Relaxed crystal structures

Fe4Co3Si3 (R3m), relaxed in r2SCAN:
{"group": "R3m", "cell": {"a": 3.92, "c": 24.127}, "sites": [["Fe", "3a", 0, 0, 0], ["Fe", "3a", 0, 0, 0.0999], ["Fe", "3a", 0, 0, 0.1997], ["Fe", "3a", 0, 0, 0.8998], ["Co", "3a", 0, 0, 0.3006], ["Co", "3a", 0, 0, 0.4974], ["Co", "3a", 0, 0, 0.7008], ["Si", "3a", 0, 0, 0.3988], ["Si", "3a", 0, 0, 0.5989], ["Si", "3a", 0, 0, 0.8015]]}
